Relaxed point defects in Co4FeAl (P3m1)

Each is one defect in a periodic cell, named by the atoms that it adds and removes. Nearby atoms may have rearranged, and its site needn't be the most stable one. Unless it was free, the lattice is the bulk crystal's, which may come from another functional.

One Fe vacancy (Al12Co48Fe11, net moment 115.7 μB), relaxed in r2SCAN:
71
Lattice="8.016 0 -4.9024 -4.008 6.9421 -4.9024 4.008 6.9421 4.9024" pbc="T T T"
Al 3.873 7.023 -7.407
Co 1.995 5.763 -6.469
Co 5.964 5.817 -6.514
Co 4.025 9.278 -6.49
Co 1.998 8.105 -5.754
Co 4.007 4.622 -5.742
Co 6.003 8.111 -5.746
Co 6.01 3.502 -4.937
Co -0.011 6.945 -4.927
Co 3.995 6.946 -4.938
Co 6.01 10.441 -4.919
Fe 4.057 2.279 -4.059
Co 7.96 2.296 -4.058
Fe -2.01 5.792 -4.057
Fe 5.998 5.793 -4.059
Fe 3.998 9.269 -4.061
Fe 6.003 12.801 -4.06
Fe 2.001 5.78 -4.044
Fe -0.02 9.255 -4.044
Fe 8.01 9.272 -4.048
Co -0.012 4.63 -3.316
Co 4.017 4.606 -3.302
Co 7.987 4.619 -3.302
Co -2.036 8.1 -3.301
Co 1.991 8.1 -3.309
Co 6.002 8.105 -3.311
Co 4.008 11.599 -3.304
Co 7.999 11.606 -3.302
Al 4.112 0.068 -2.495
Al 6.002 3.329 -2.505
Al 1.992 3.468 -2.466
Al -0.017 6.945 -2.47
Al 3.999 6.938 -2.475
Al 8.009 6.947 -2.47
Al 2 10.421 -2.476
Al 6.005 10.419 -2.467
Al 10.003 10.414 -2.47
Co -0.023 2.313 -1.587
Co 3.979 2.329 -1.567
Co 5.998 5.747 -1.614
Co 1.994 5.792 -1.591
Co 10.009 5.798 -1.589
Co -0.008 9.261 -1.589
Co 4 9.258 -1.592
Co 8.008 9.256 -1.589
Co 2.03 12.744 -1.61
Co 1.982 1.166 -0.839
Co -0.021 4.627 -0.842
Co 3.986 4.627 -0.84
Co 8.009 4.636 -0.846
Co 1.993 8.104 -0.845
Co 6.005 8.091 -0.846
Co -0.003 11.594 -0.842
Co 4.003 11.568 -0.842
Co 10.006 8.102 -0.709
Co 1.965 3.467 -0.014
Co 6.001 3.473 -0.036
Co -0.014 6.947 -0.019
Co 3.999 6.944 -0.022
Co 7.979 6.928 -0.038
Co 1.994 10.42 -0.022
Co 6.018 10.398 -0.013
Fe 6.001 5.783 0.843
Fe 1.983 5.791 0.855
Fe 4.004 9.251 0.861
Co 3.997 4.634 1.593
Co 1.992 8.104 1.601
Co 6.029 8.091 1.594
Al 2.001 3.484 2.437
Al 3.996 6.952 2.432
Co 4.026 6.944 4.867

One Co vacancy (Al12Co47Fe12, net moment 116.6 μB), relaxed in r2SCAN:
71
Lattice="8.016 0 -4.9024 -4.008 6.9421 -4.9024 4.008 6.9421 4.9024" pbc="T T T"
Al 4.01 7.066 -7.324
Al 5.904 10.353 -7.324
Co 2.025 5.791 -6.498
Co 6.001 5.795 -6.499
Co 2.036 8.113 -5.757
Co 5.984 8.119 -5.757
Co 4.016 4.625 -5.731
Co 8.017 0.007 -4.899
Co 6.018 3.467 -4.899
Co 0.013 6.937 -4.916
Co 4.011 6.921 -4.909
Co 6.028 10.426 -4.909
Fe 4.008 9.256 -4.167
Fe 4.007 2.31 -4.051
Fe -2 5.786 -4.051
Fe 2.013 5.78 -4.051
Fe 6.013 5.788 -4.053
Fe 0.002 9.254 -4.053
Fe 8.015 9.267 -4.051
Fe 6.009 12.726 -4.053
Fe 8.016 2.314 -4.034
Co 5.99 1.142 -3.321
Co 0.004 4.626 -3.305
Co 4.036 4.607 -3.284
Co 8.014 4.655 -3.321
Co -1.98 8.088 -3.321
Co 2.019 8.105 -3.317
Co 5.999 8.109 -3.317
Co 4.006 11.554 -3.317
Co 8.021 11.605 -3.284
Al -2.003 3.475 -2.455
Al 2.007 3.468 -2.455
Al 0.011 6.947 -2.461
Al 4.01 6.939 -2.462
Al 8.006 6.949 -2.461
Al 2 10.413 -2.462
Al 6.014 10.416 -2.462
Al 4.006 13.872 -2.461
Al 6.118 3.407 -2.421
Co 0 2.314 -1.574
Co 4.023 2.319 -1.596
Co 2.006 5.783 -1.588
Co 6.007 5.764 -1.596
Co 10.017 5.77 -1.596
Co -0.016 9.271 -1.596
Co 4.008 9.256 -1.61
Co 8.017 9.258 -1.588
Co 2.002 12.727 -1.588
Co 8.013 4.594 -0.855
Co 2.019 1.157 -0.844
Co -0.008 4.641 -0.844
Co 4.001 4.623 -0.829
Co 1.997 8.108 -0.846
Co 6.008 8.089 -0.846
Co 10.012 8.086 -0.844
Co -0.001 11.578 -0.829
Co 4.019 11.571 -0.846
Co 1.997 3.468 0.003
Co 5.993 3.479 -0.006
Co 4.005 6.94 -0.013
Co 8.005 6.934 -0.014
Co -0.002 6.955 -0.014
Co 2.004 10.417 -0.013
Co 6.016 10.411 -0.013
Fe 4.008 9.256 0.842
Fe 2.001 5.788 0.851
Fe 6.003 5.779 0.852
Co 3.975 4.615 1.618
Co 2.004 8.103 1.597
Co 6.008 8.097 1.597
Al 4.004 6.941 2.447

One Al vacancy (Al11Co48Fe12, net moment 119 μB), relaxed in r2SCAN:
71
Lattice="8.016 0 -4.9024 -4.008 6.9421 -4.9024 4.008 6.9421 4.9024" pbc="T T T"
Co 3.993 6.95 -9.777
Al 0.089 6.886 -7.32
Co 3.931 6.918 -7.312
Co 5.954 5.815 -6.512
Co 3.981 9.222 -6.512
Co 3.946 4.681 -5.756
Co 2.002 8.034 -5.757
Co 5.998 8.117 -5.73
Co 5.992 3.491 -4.92
Co -0.036 6.955 -4.905
Co 4.022 6.963 -4.934
Co 8.005 6.959 -4.911
Co 6.005 10.432 -4.891
Fe 2.002 5.798 -4.182
Fe 8.002 2.338 -4.06
Fe -2.005 5.786 -4.061
Fe 5.996 5.804 -4.054
Fe 3.991 9.256 -4.06
Fe 4.006 2.319 -4.049
Fe -0.02 9.254 -4.049
Fe 8.01 9.277 -4.044
Fe 6.002 12.735 -4.028
Co 6.037 1.165 -3.299
Co 0.007 4.642 -3.322
Co 3.985 4.645 -3.315
Co 8.001 4.642 -3.307
Co -2.071 8.081 -3.276
Co 1.992 8.088 -3.314
Co 6.006 8.142 -3.283
Co 3.975 11.559 -3.321
Co 8.025 11.614 -3.296
Al -2.007 3.484 -2.46
Al 1.996 3.474 -2.46
Al 5.987 3.481 -2.462
Al 10.004 3.479 -2.45
Al -0.014 6.948 -2.459
Al 3.999 6.951 -2.465
Al 8.006 6.956 -2.451
Al 1.99 10.407 -2.463
Al 6.001 10.537 -2.417
Co -0.012 2.318 -1.59
Co 3.993 2.295 -1.59
Co 1.994 5.792 -1.608
Co 5.999 5.794 -1.589
Co 10.008 5.794 -1.57
Co -0.015 9.263 -1.583
Co 4.016 9.266 -1.597
Co 7.994 9.279 -1.587
Co 2.007 12.737 -1.597
Co -0.023 4.651 -0.854
Co 4.024 11.586 -0.857
Co 1.982 1.158 -0.826
Co 3.992 4.62 -0.846
Co 7.998 4.615 -0.848
Co 2.002 8.11 -0.845
Co 6.014 8.102 -0.83
Co 10.005 8.116 -0.832
Co 0.001 11.585 -0.831
Co 1.989 3.474 -0.009
Co 5.987 3.463 -0.018
Co 4.001 6.946 -0.014
Co 8.014 6.944 0.011
Co 2.004 10.418 -0.013
Co 6.002 10.396 -0.003
Fe 1.992 5.793 0.843
Fe 6 5.786 0.85
Fe 4.006 9.257 0.853
Co 3.993 4.631 1.6
Co 1.996 8.106 1.601
Co 6.028 8.083 1.618
Al 3.998 6.944 2.45
